Relaxed crystal structures

CaNiMn2O5 (P21/m), relaxed in r2SCAN:
{"group": "P2_1/m", "cell": {"a": 3.096, "b": 12.165, "c": 5.133, "beta": 102.79}, "sites": [["Ni", "2a", 0, 0, 0], ["Mn", "4f", 0.6884, 0.1074, 0.4427], ["Ca", "2e", 0.4041, 0.25, 0.9409], ["O", "2e", 0.7663, 0.25, 0.6006], ["O", "4f", 0.4002, 0.0443, 0.7143], ["O", "4f", 0.0131, 0.1392, 0.1866]]}

CaNi3Mn4O12 (R3), relaxed in r2SCAN:
{"group": "R3", "cell": {"a": 4.954, "c": 27.677}, "sites": [["Ca", "3a", 0, 0, 0.1744], ["Ni", "3a", 0, 0, 0.3144], ["Ni", "3a", 0, 0, 0.6694], ["Ni", "3a", 0, 0, 0.8096], ["Mn", "3a", 0, 0, 0.0675], ["Mn", "3a", 0, 0, 0.4101], ["Mn", "3a", 0, 0, 0.5727], ["Mn", "3a", 0, 0, 0.9146], ["O", "9b", 0.6805, 0.9832, 0.1097], ["O", "9b", 0.3166, 0.0199, 0.3674], ["O", "9b", 0.6853, 0.9912, 0.6148], ["O", "9b", 0.3175, 0.0696, 0.8702]]}

CaNi3Mn4O8 (R-3m), relaxed in r2SCAN:
{"group": "R-3m", "cell": {"a": 6.16, "c": 15.165}, "sites": [["Ca", "3a", 0, 0, 0], ["Ni", "9e", 0.5, 0, 0], ["Mn", "3b", 0, 0, 0.5], ["Mn", "9d", 0.5, 0, 0.5], ["O", "6c", 0, 0, 0.2538], ["O", "18h", 0.1719, 0.8281, 0.0839]]}

CaNi4Mn3O8 (R-3m), relaxed in r2SCAN:
{"group": "R-3m", "cell": {"a": 6.163, "c": 14.731}, "sites": [["Ca", "3a", 0, 0, 0], ["Mn", "9e", 0.5, 0, 0], ["Ni", "3b", 0, 0, 0.5], ["Ni", "9d", 0.5, 0, 0.5], ["O", "6c", 0, 0, 0.246], ["O", "18h", 0.1722, 0.8278, 0.0886]]}
